Relaxed surfaces of FeLiO2 (I41/amd)

Miller indices refer to the conventional cell with roughly a = 4.0 Å, c = 8.7 Å. A slab's termination, or an adsorbate's site, needn't be the most stable one. Unless it was free, the lattice is the bulk crystal's, which may come from another functional.

A (100) slab (16 Fe, 16 Li and 32 O atoms), relaxed in r2SCAN+U:
64
Lattice="8.0999 0 0 -0.0223 8.7326 0 0 0 20.223" pbc="T T F"
Li 2.018 0.141 7.036
Li 6.072 0.155 7.036
O 2.013 2.357 7.035
O 6.065 2.361 7.033
O 4.026 4.14 7.019
O 8.08 4.142 7.016
Li 4.029 6.709 6.988
Li 8.08 6.698 6.986
O 4.04 0.231 7.07
O 8.091 0.233 7.076
O 2.006 6.295 7.065
O 6.056 6.29 7.065
Fe 0.001 2.171 7.198
Fe 4.047 2.167 7.196
Fe 2.001 4.386 7.179
Fe 6.049 4.383 7.175
Fe 6.059 6.549 9.015
Fe 2.007 6.551 9.018
O 4.045 2.053 9.146
Li 4.034 4.39 9.144
Li 8.083 4.391 9.145
O 2.007 4.487 9.139
O 6.06 4.483 9.139
O 4.031 6.697 9.065
O 8.082 6.698 9.066
O 1.998 8.573 9.072
O 6.044 8.571 9.069
Fe 4.02 8.726 9.054
Fe 8.069 8.728 9.054
O -0.004 2.052 9.15
Li 2.017 2.246 9.169
Li 6.076 2.255 9.166
O 4.042 0.15 11.092
O 8.093 0.139 11.089
O 2.012 6.451 11.091
O 6.054 6.45 11.088
Li -0.016 6.568 11.077
Li 4.034 6.56 11.077
Li 1.995 8.693 11.073
Li 6.045 8.691 11.073
Fe -0.002 2.216 11.203
Fe 4.049 2.215 11.188
O 2.018 2.364 11.164
O 6.069 2.364 11.168
O 4.033 4.24 11.164
O 8.083 4.243 11.172
Fe 2.01 4.384 11.211
Fe 6.059 4.386 11.211
Fe 4.037 0.039 13.044
Fe 8.087 0.019 13.041
Fe 2.026 6.551 13.048
Fe 6.052 6.553 13.048
O -0.003 1.944 13.163
O 4.043 1.971 13.165
Li 2.011 2.081 13.212
Li 6.077 2.079 13.205
Li 4.037 4.278 13.237
Li 8.085 4.432 13.231
O 2.015 4.642 13.167
O 6.053 4.646 13.168
O -0.015 6.767 13.2
O 4.035 6.792 13.212
O 1.999 8.563 13.206
O 6.048 8.565 13.204

A (100) slab with CO added as an adsorbate (1 C, 16 Fe, 16 Li and 33 O atoms), relaxed in r2SCAN+U with the first 16 atoms held:
66
Lattice="8.0999 0 0 -0.0223 8.7326 0 0 0 20.223" pbc="T T F"
Li 4.029 6.525 5.75
Li 8.079 6.54 5.75
Li 2.022 0.125 5.768
Li 6.069 0.128 5.769
O 4.043 0.265 5.817
O 8.093 0.262 5.817
O 2.018 2.38 5.781
O 6.068 2.379 5.782
O 4.031 4.172 5.783
O 8.081 4.17 5.782
O 2.005 6.289 5.819
O 6.056 6.288 5.819
Fe 0 2.181 5.947
Fe 4.049 2.184 5.947
Fe 1.999 4.384 5.939
Fe 6.052 4.384 5.94
Fe 4.043 0 7.787
Fe 2.009 6.558 7.77
Fe 6.056 6.558 7.769
O 4.031 6.705 7.81
O 8.081 6.704 7.808
O 1.997 8.582 7.811
O 6.047 8.582 7.812
Fe 8.071 8.73 7.785
O -0.006 2.063 7.898
O 4.044 2.067 7.901
Li 2.022 2.243 7.918
Li 6.066 2.243 7.918
Li 4.032 4.369 7.912
Li 8.081 4.378 7.911
O 2.009 4.487 7.899
O 6.056 4.487 7.9
O 4.044 0.146 9.834
O 8.094 0.148 9.833
O 2.005 6.458 9.832
O 6.059 6.457 9.833
Li -0.017 6.565 9.818
Li 4.033 6.56 9.822
Li 1.997 8.7 9.812
Li 6.046 8.699 9.812
Fe -0.005 2.213 9.94
O 2.021 2.36 9.923
O 6.067 2.36 9.923
O 4.034 4.241 9.931
O 8.083 4.235 9.916
Fe 4.045 2.215 9.956
Fe 2.011 4.384 9.967
Fe 6.054 4.384 9.968
Fe 4.038 0.012 11.783
Fe 8.089 0.036 11.783
Fe 2.002 6.562 11.791
Fe 6.076 6.562 11.791
O 4.045 1.926 11.925
O -0.005 1.957 11.915
O 1.985 4.662 11.91
O 6.083 4.662 11.914
O 1.998 8.563 11.95
O 6.049 8.564 11.95
Li 2.019 2.072 11.953
Li 6.069 2.062 11.95
Li 8.085 4.36 11.975
O -0.015 6.787 11.954
O 4.034 6.757 11.953
Li 4.032 4.5 12.058
C 4.148 3.768 14.272
O 4.302 3.186 15.224

A (100) slab with CO added as an adsorbate (1 C, 16 Fe, 16 Li and 33 O atoms), relaxed in r2SCAN+U with the first 16 atoms held:
66
Lattice="8.0999 0 0 -0.0223 8.7326 0 0 0 20.223" pbc="T T F"
Li 4.029 6.525 5.75
Li 8.079 6.54 5.75
Li 2.022 0.125 5.768
Li 6.069 0.128 5.769
O 4.043 0.265 5.817
O 8.093 0.262 5.817
O 2.018 2.38 5.781
O 6.068 2.379 5.782
O 4.031 4.172 5.783
O 8.081 4.17 5.782
O 2.005 6.289 5.819
O 6.056 6.288 5.819
Fe 0 2.181 5.947
Fe 4.049 2.184 5.947
Fe 1.999 4.384 5.939
Fe 6.052 4.384 5.94
Fe 4.044 -0.001 7.785
Fe 8.092 0 7.787
Fe 2.008 6.56 7.769
Fe 6.058 6.559 7.77
O 4.032 6.705 7.808
O 8.081 6.706 7.809
O 1.997 8.584 7.813
O 6.046 8.582 7.813
O 4.045 2.066 7.899
O 8.092 2.065 7.9
Li 2.017 2.238 7.918
Li 6.071 2.245 7.917
Li 4.033 4.371 7.909
Li 8.081 4.369 7.912
O 2.007 4.488 7.898
O 6.058 4.486 7.9
O 4.044 0.148 9.835
O 8.093 0.142 9.834
O 2.011 6.455 9.831
O 6.055 6.453 9.833
Li -0.017 6.575 9.819
Li 4.035 6.569 9.818
Li 1.996 8.706 9.814
Li 6.046 8.718 9.817
Fe 4.047 2.212 9.946
O 2.017 2.363 9.916
O 6.07 2.361 9.926
O 4.035 4.238 9.923
O 8.083 4.242 9.927
Fe 8.09 2.212 9.956
Fe 2.008 4.383 9.959
Fe 6.057 4.381 9.967
Fe 4.035 0.035 11.786
Fe 8.092 0.017 11.784
Fe 2.028 6.558 11.789
Fe 6.055 6.567 11.789
O 0.012 1.93 11.917
O 4.026 1.953 11.913
O 2.015 4.654 11.913
O 6.057 4.663 11.923
O -0.016 6.756 11.948
Li 2.011 2.105 11.958
Li 6.067 2.07 12.044
Li 4.035 4.369 11.977
Li -0.009 4.506 11.959
O 4.035 6.779 11.952
O 1.997 8.553 11.952
O 6.048 8.563 11.954
C 6.343 2.715 14.28
O 6.703 3.222 15.22

A (100) slab with H2O added as an adsorbate (16 Fe, 2 H, 16 Li and 33 O atoms), relaxed in r2SCAN+U with the first 16 atoms held:
67
Lattice="8.0999 0 0 -0.0223 8.7326 0 0 0 20.223" pbc="T T F"
Li 4.029 6.525 5.75
Li 8.079 6.54 5.75
Li 2.022 0.125 5.768
Li 6.069 0.128 5.769
O 4.043 0.265 5.817
O 8.093 0.262 5.817
O 2.018 2.38 5.781
O 6.068 2.379 5.782
O 4.031 4.172 5.783
O 8.081 4.17 5.782
O 2.005 6.289 5.819
O 6.056 6.288 5.819
Fe 0 2.181 5.947
Fe 4.049 2.184 5.947
Fe 1.999 4.384 5.939
Fe 6.052 4.384 5.94
Fe 8.093 0 7.789
Fe 2.006 6.557 7.769
Fe 6.059 6.556 7.768
O 4.031 6.703 7.808
O 8.081 6.706 7.811
O 1.996 8.583 7.81
O 6.046 8.582 7.81
Fe 4.02 8.728 7.782
O -0.006 2.065 7.904
O 4.043 2.066 7.897
Li 2.014 2.248 7.918
Li 6.074 2.251 7.918
Li 4.032 4.379 7.911
Li 8.081 4.364 7.908
O 2.005 4.487 7.899
O 6.059 4.486 7.9
O 8.094 0.148 9.835
O 4.043 0.158 9.829
Li -0.016 6.532 9.822
O 2.01 6.463 9.829
O 6.055 6.461 9.829
Li 4.033 6.551 9.809
Li 1.995 8.697 9.806
Li 6.048 8.695 9.804
Fe 4.044 2.221 9.927
O 2.012 2.359 9.929
O 6.075 2.358 9.927
O 4.034 4.232 9.911
O 8.082 4.24 9.921
Fe -0.004 2.221 9.959
Fe 1.997 4.387 9.974
Fe 6.069 4.386 9.98
Fe 4.033 0.047 11.775
Fe 2.048 6.565 11.789
Fe 6.029 6.569 11.786
Fe 8.069 8.713 11.777
O 8.094 1.89 11.947
Li 2.026 2.05 11.95
O 4.047 1.969 11.913
Li 6.06 2.005 11.916
O 2.046 4.676 11.903
O 6.019 4.681 11.914
O 4.036 6.807 11.949
O 2 8.567 11.942
O 6.046 8.574 11.941
Li 4.033 4.28 11.983
O 8.082 6.746 11.972
Li -0.005 4.675 12.245
H -0.007 2.811 13.342
O 0.029 3.598 13.95
H 7.311 3.582 14.449

A (100) slab with H2O added as an adsorbate (16 Fe, 2 H, 16 Li and 33 O atoms), relaxed in r2SCAN+U with the first 16 atoms held:
67
Lattice="8.0999 0 0 -0.0223 8.7326 0 0 0 20.223" pbc="T T F"
Li 4.029 6.525 5.75
Li 8.079 6.54 5.75
Li 2.022 0.125 5.768
Li 6.069 0.128 5.769
O 4.043 0.265 5.817
O 8.093 0.262 5.817
O 2.018 2.38 5.781
O 6.068 2.379 5.782
O 4.031 4.172 5.783
O 8.081 4.17 5.782
O 2.005 6.289 5.819
O 6.056 6.288 5.819
Fe 0 2.181 5.947
Fe 4.049 2.184 5.947
Fe 1.999 4.384 5.939
Fe 6.052 4.384 5.94
Fe 8.092 -0.001 7.788
Fe 2.006 6.557 7.769
Fe 6.059 6.555 7.769
O 4.032 6.703 7.807
O 8.081 6.704 7.81
O 1.996 8.582 7.809
O 6.046 8.58 7.81
Fe 4.021 8.728 7.782
O -0.006 2.065 7.904
O 4.043 2.066 7.897
Li 2.013 2.247 7.918
Li 6.075 2.253 7.92
Li 4.033 4.374 7.91
Li 8.081 4.37 7.911
O 2.005 4.486 7.9
O 6.06 4.485 7.901
O 8.094 0.148 9.833
O 4.042 0.158 9.827
Li -0.016 6.542 9.822
O 2.011 6.463 9.829
Li 4.034 6.541 9.808
O 6.054 6.46 9.83
Li 1.995 8.694 9.805
Li 6.046 8.692 9.804
Fe 4.043 2.22 9.928
O 2.011 2.36 9.93
O 6.075 2.357 9.929
O 4.036 4.232 9.911
O 8.082 4.241 9.926
Fe -0.004 2.222 9.961
Fe 1.998 4.387 9.973
Fe 6.069 4.385 9.984
Fe 4.03 0.046 11.775
Fe 2.05 6.564 11.789
Fe 6.029 6.569 11.788
Fe 8.071 8.713 11.775
O 8.092 1.888 11.947
O 4.045 1.968 11.912
Li 6.056 1.986 11.913
O 2.052 4.675 11.9
O 6.016 4.681 11.918
O 1.999 8.566 11.942
O 6.045 8.574 11.939
Li 2.025 2.056 11.958
Li 4.034 4.283 11.987
O -0.017 6.746 11.96
O 4.036 6.808 11.95
Li 0.007 4.676 12.215
H 8.037 2.842 13.324
O 8.066 3.63 13.93
H 7.191 3.686 14.323

A (100) slab with H2O added as an adsorbate (16 Fe, 2 H, 16 Li and 33 O atoms), relaxed in r2SCAN+U with the first 16 atoms held:
67
Lattice="8.0999 0 0 -0.0223 8.7326 0 0 0 20.223" pbc="T T F"
Li 4.029 6.525 5.75
Li 8.079 6.54 5.75
Li 2.022 0.125 5.768
Li 6.069 0.128 5.769
O 4.043 0.265 5.817
O 8.093 0.262 5.817
O 2.018 2.38 5.781
O 6.068 2.379 5.782
O 4.031 4.172 5.783
O 8.081 4.17 5.782
O 2.005 6.289 5.819
O 6.056 6.288 5.819
Fe 0 2.181 5.947
Fe 4.049 2.184 5.947
Fe 1.999 4.384 5.939
Fe 6.052 4.384 5.94
Fe 8.094 0.002 7.787
Fe 2.007 6.559 7.772
Fe 6.058 6.561 7.768
O 4.031 6.704 7.807
O 8.082 6.706 7.809
O 1.997 8.582 7.814
O 6.046 8.583 7.811
Fe 4.02 8.731 7.783
O -0.004 2.065 7.901
O 4.042 2.065 7.897
Li 2.015 2.247 7.914
Li 6.074 2.237 7.919
Li 4.029 4.369 7.909
Li 8.084 4.361 7.915
O 2.007 4.486 7.903
O 6.058 4.485 7.898
Li 2.02 0.01 9.817
O 4.044 0.146 9.832
O 8.095 0.137 9.831
O 2.012 6.447 9.838
O 6.052 6.448 9.827
Li -0.017 6.579 9.814
Li 4.032 6.573 9.814
Li 6.046 8.719 9.806
Fe 4.034 2.208 9.945
O 2.017 2.36 9.916
O 6.073 2.363 9.911
O -0.011 4.244 9.933
O 4.027 4.236 9.928
Fe 0.007 2.209 9.971
Fe 2.009 4.374 9.971
Fe 6.054 4.375 9.951
Fe 4.062 0.042 11.784
Fe 8.068 0.002 11.779
Fe 6.039 6.55 11.783
Fe 2.037 6.597 11.786
O 8.065 1.904 11.919
O 4.077 1.953 11.902
O 6.052 4.645 11.909
Li 8.061 4.588 11.927
O 2.011 4.694 11.949
O 8.077 6.745 11.941
O 4.036 6.787 11.945
O 6.045 8.543 11.947
Li 6.081 2.131 11.959
Li 4.057 4.313 11.986
O 2 8.572 11.964
Li 2.018 1.92 12.215
H 1.954 3.75 13.345
O 2.014 2.964 13.947
H 1.163 2.911 14.39

A (100) slab (16 Fe, 16 Li and 32 O atoms), relaxed in r2SCAN+U with the first 16 atoms held:
64
Lattice="8.0999 0 0 -0.0223 8.7326 0 0 0 20.223" pbc="T T F"
Li 4.029 6.525 5.75
Li 8.079 6.54 5.75
Li 2.022 0.125 5.768
Li 6.069 0.128 5.769
O 4.043 0.265 5.817
O 8.093 0.262 5.817
O 2.018 2.38 5.781
O 6.068 2.379 5.782
O 4.031 4.172 5.783
O 8.081 4.17 5.782
O 2.005 6.289 5.819
O 6.056 6.288 5.819
Fe 0 2.181 5.947
Fe 4.049 2.184 5.947
Fe 1.999 4.384 5.939
Fe 6.052 4.384 5.94
Fe 8.093 -0.001 7.786
Fe 2.007 6.559 7.769
Fe 6.058 6.559 7.769
O 4.031 6.705 7.809
O 8.081 6.705 7.809
O 1.997 8.583 7.813
O 6.046 8.583 7.813
Fe 4.021 8.731 7.785
O -0.006 2.064 7.9
O 4.044 2.065 7.9
Li 2.018 2.24 7.918
Li 6.07 2.24 7.918
Li 4.032 4.372 7.91
Li 8.082 4.369 7.912
O 2.007 4.487 7.899
O 6.058 4.487 7.9
O 4.044 0.147 9.835
O 8.094 0.144 9.833
O 2.009 6.456 9.833
O 6.056 6.456 9.832
Li -0.017 6.57 9.819
Li 4.033 6.571 9.82
Li 1.997 8.702 9.814
Li 6.047 8.702 9.814
Fe 4.045 2.212 9.947
O 2.018 2.361 9.922
O 6.069 2.36 9.923
O 4.033 4.237 9.923
O 8.084 4.24 9.926
Fe -0.005 2.211 9.953
Fe 2.007 4.383 9.964
Fe 6.058 4.383 9.964
Fe 4.038 0.03 11.785
Fe 8.089 0.019 11.784
Fe 2.02 6.561 11.791
Fe 6.059 6.561 11.791
O -0.005 1.936 11.917
O 4.044 1.948 11.919
O 2.012 4.657 11.915
O 6.056 4.658 11.914
O 4.034 6.773 11.95
Li 2.013 2.087 11.967
Li 6.072 2.079 11.966
Li 4.036 4.401 11.982
Li 8.085 4.465 11.979
O -0.017 6.762 11.951
O 1.998 8.559 11.952
O 6.048 8.562 11.951
